Relaxed surfaces of MgHf23N12C12 (Pm)

Miller indices refer to the conventional cell with roughly a = 6.5 Å, b = 9.7 Å, c = 9.2 Å, beta = 90.0°. A slab's termination, or an adsorbate's site, needn't be the most stable one. Unless it was free, the lattice is the bulk crystal's, which may come from another functional.

A (001) slab (24 C, 46 Hf, 2 Mg and 24 N atoms), relaxed in r2SCAN with the first 48 atoms held:
96
Lattice="6.4827 0 0 0 9.7215 0 0 0 31.0833" pbc="T T F"
C 3.237 0 12.124
N 6.477 0 12.097
Hf 4.85 1.61 12.128
N 0.001 3.238 12.12
C 3.241 3.235 12.117
Hf 1.638 4.861 12.131
Hf 4.847 4.861 12.106
N 0.001 6.483 12.12
C 3.241 6.486 12.117
Hf 4.85 8.111 12.128
Hf 1.629 1.612 12.153
Hf 1.629 8.109 12.153
Mg 0.012 0 14.417
Hf 3.222 0 14.397
C 1.64 1.643 14.408
N 4.845 1.636 14.407
Hf 0.02 3.216 14.418
Hf 3.23 3.249 14.397
C 1.615 4.861 14.408
N 4.861 4.861 14.408
Hf 0.02 6.505 14.418
Hf 3.23 6.472 14.397
C 1.64 8.079 14.408
N 4.845 8.085 14.407
N 3.239 0 16.695
C 6.48 0 16.727
Hf 1.595 1.607 16.666
Hf 4.887 1.606 16.693
C 0.001 3.237 16.698
N 3.241 3.235 16.701
Hf 1.602 4.861 16.685
Hf 4.883 4.861 16.71
C 0.001 6.484 16.698
N 3.241 6.486 16.701
Hf 1.595 8.115 16.666
Hf 4.887 8.116 16.693
Hf 3.257 0 19.008
Hf 6.465 0 18.988
N 1.619 1.619 18.991
C 4.863 1.619 18.991
Hf 3.261 3.239 19.003
Hf 6.466 3.231 18.98
N 1.625 4.861 18.99
C 4.862 4.861 18.991
Hf 3.261 6.483 19.003
Hf 6.466 6.491 18.98
N 1.619 8.103 18.991
C 4.863 8.103 18.991
C 0.007 0 7.511
N 3.223 0 7.54
C 0.01 3.24 7.512
N 3.227 3.239 7.549
C 0.01 6.481 7.512
N 3.227 6.482 7.549
Hf 1.603 1.62 7.645
Hf 4.868 1.621 7.624
Hf 1.602 4.861 7.65
Hf 4.871 4.861 7.628
Hf 1.603 8.101 7.645
Hf 4.868 8.101 7.624
Hf 6.447 0 9.847
N 1.612 1.618 9.771
C 4.861 1.618 9.801
N 1.617 4.861 9.771
C 4.862 4.861 9.8
N 1.612 8.104 9.771
C 4.861 8.103 9.801
Hf 3.263 0 9.868
Hf 3.266 3.24 9.865
Hf 6.449 3.236 9.858
Hf 3.266 6.481 9.865
Hf 6.449 6.485 9.858
N 0 0 21.249
Hf 4.844 4.861 21.248
C 3.237 0 21.33
Hf 1.622 1.596 21.297
Hf 4.857 1.599 21.276
N 0.003 3.234 21.349
C 3.24 3.239 21.307
Hf 1.647 4.861 21.259
N 0.003 6.487 21.349
C 3.24 6.482 21.307
Hf 1.622 8.125 21.297
Hf 4.857 8.123 21.276
Hf 3.227 0 23.503
N 4.837 1.656 23.532
Hf 0.024 3.213 23.475
Hf 3.235 3.231 23.491
Hf 0.024 6.508 23.475
Hf 3.235 6.491 23.491
N 4.837 8.066 23.532
Mg 0.015 0 23.556
C 1.645 1.666 23.573
C 1.599 4.861 23.575
N 4.871 4.861 23.551
C 1.645 8.056 23.573

A (001) slab (24 C, 46 Hf, 2 Mg and 24 N atoms), relaxed in r2SCAN with the first 48 atoms held:
96
Lattice="6.4827 0 0 0 9.7215 0 0 0 31.0786" pbc="T T F"
Mg 0.012 0 12.103
Hf 3.222 0 12.083
C 1.64 1.643 12.094
N 4.845 1.636 12.093
Hf 0.02 3.216 12.103
Hf 3.23 3.249 12.083
C 1.615 4.861 12.094
N 4.861 4.861 12.094
Hf 0.02 6.505 12.103
Hf 3.23 6.472 12.083
C 1.64 8.079 12.094
N 4.845 8.085 12.093
N 3.239 0 14.381
C 6.48 0 14.413
Hf 1.595 1.607 14.351
Hf 4.887 1.606 14.378
C 0.001 3.237 14.384
N 3.241 3.235 14.386
Hf 1.602 4.861 14.371
Hf 4.883 4.861 14.396
C 0.001 6.484 14.384
N 3.241 6.486 14.386
Hf 1.595 8.115 14.351
Hf 4.887 8.116 14.378
Hf 3.257 0 16.693
Hf 6.465 0 16.674
N 1.619 1.619 16.677
C 4.863 1.619 16.677
Hf 3.261 3.239 16.689
Hf 6.466 3.231 16.666
N 1.625 4.861 16.676
C 4.862 4.861 16.677
Hf 3.261 6.483 16.689
Hf 6.466 6.491 16.666
N 1.619 8.103 16.677
C 4.863 8.103 16.677
N 6.48 0 18.949
C 3.24 0 18.975
Hf 1.631 1.612 19.005
Hf 4.852 1.61 18.979
N 0.003 3.238 18.971
C 3.243 3.235 18.968
Hf 1.641 4.861 18.982
Hf 4.85 4.861 18.957
N 0.003 6.483 18.971
C 3.243 6.486 18.968
Hf 1.631 8.109 19.005
Hf 4.852 8.111 18.979
N 1.609 1.62 7.529
C 4.875 1.619 7.495
N 1.612 4.861 7.53
C 4.875 4.861 7.5
N 1.609 8.101 7.529
C 4.875 8.102 7.495
Hf 3.25 0 7.613
Hf 6.466 0 7.608
Hf 3.254 3.238 7.607
Hf 6.47 3.236 7.633
Hf 3.254 6.483 7.607
Hf 6.47 6.486 7.633
N 6.476 0 9.723
C 3.242 0 9.785
N 0 3.237 9.754
C 3.245 3.235 9.778
Hf 1.648 4.861 9.846
Hf 4.838 4.861 9.838
N 0 6.485 9.754
C 3.245 6.486 9.778
Hf 1.64 1.614 9.859
Hf 4.839 1.612 9.851
Hf 1.64 8.108 9.859
Hf 4.839 8.109 9.851
Hf 3.214 0 21.225
Hf 0.033 3.227 21.229
Hf 3.227 3.255 21.218
Hf 0.033 6.495 21.229
Hf 3.227 6.466 21.218
Mg 0.025 0 21.263
C 1.634 1.635 21.291
N 4.857 1.626 21.309
C 1.616 4.861 21.289
N 4.869 4.861 21.319
C 1.634 8.086 21.291
N 4.857 8.095 21.309
Hf 4.889 1.604 23.426
Hf 4.882 4.861 23.439
Hf 4.889 8.117 23.426
N 3.254 0 23.51
Hf 1.602 1.607 23.451
N 3.257 3.237 23.531
Hf 1.614 4.861 23.458
N 3.257 6.484 23.531
Hf 1.602 8.114 23.451
C 6.474 3.24 23.556
C 6.474 6.481 23.556
C 6.471 0 23.651
